Computed properties of HgAlAsSe (R3m)

HgAlAsSe was derived from ZnAlAsSe (R3m; itself a constructed crystal) by replacing Zn by Hg.

Structure relaxed by r2SCAN in the program VASP. Also run on that structure: G0W0@HSE06 (VASP). Relaxed separately: PBEsol (Quantum ESPRESSO).

Computing times, on virtual CPUs of a shared Intel Xeon server
Method | k-points | One run
r2SCAN (VASP) | 8×8×8 | not given
PBEsol (Quantum ESPRESSO) | 8×8×8 | 2.2 min on 1 CPU
MS2 (GPAW) | 8×8×8 | not given
MVS (VASP) | 8×8×8 | not given
HSEsol (VASP) | 5×5×5 | not given
HSE06 (VASP) | 5×5×5 | not given
G0W0@HSE06 (VASP) | 3×3×3 | not given
evGW@r2SCAN (VASP) | 3×3×3 | not given
One run is the wall time to compute the 4-atom cell from scratch, at fixed geometry with those k-points, plus any analysis of its bands, orbitals and charges, which differs between methods.

The G0W0@HSE06 gap is rough, as its basis and k-mesh aren't fully converged. Spin-orbit coupling is left out of the properties listed below, though the crystal holds Hg.

Property | Method and value
Band gap (eV) | r2SCAN gives 0.67, G0W0@HSE06 gives 1.33, PBEsol gives 0.19
Formation energy (eV/atom) | r2SCAN gives −0.464, PBEsol gives −0.339
Volume per atom (Å³) | r2SCAN gives 25.68, PBEsol gives 25.44
Bulk modulus (GPa) | PBEsol gives 61
Harmonic-mean electron mass (m_e) | r2SCAN gives 0.069
Harmonic-mean hole mass (m_e) | r2SCAN gives 0.16

In r2SCAN the gap is direct; the valence edge is mainly Se p and As p; the conduction edge is mainly Hg s and Se s. evGW@r2SCAN tends to overestimate gaps. The self-consistent evGW@r2SCAN in the program VASP gives a band gap of 1.22 eV. MVS in the program VASP disagrees on the band gap, giving 1.69 eV.

At 0 K, r2SCAN finds no imaginary vibration at the zone centre.

The crystal is trigonal (R3m). Its primitive cell in JSON:
{"lattice_angstrom": [[2.0655, 3.5775, 0.0], [-2.0655, 3.5775, 0.0], [0.0, -2.385, 6.9507]], "species": ["Al", "Hg", "As", "Se"], "fractional": [[0.5043, 0.5043, 0.5129], [0.9944, 0.9944, 0.9833], [0.8719, 0.8719, 0.6157], [0.3895, 0.3895, 0.1684]]}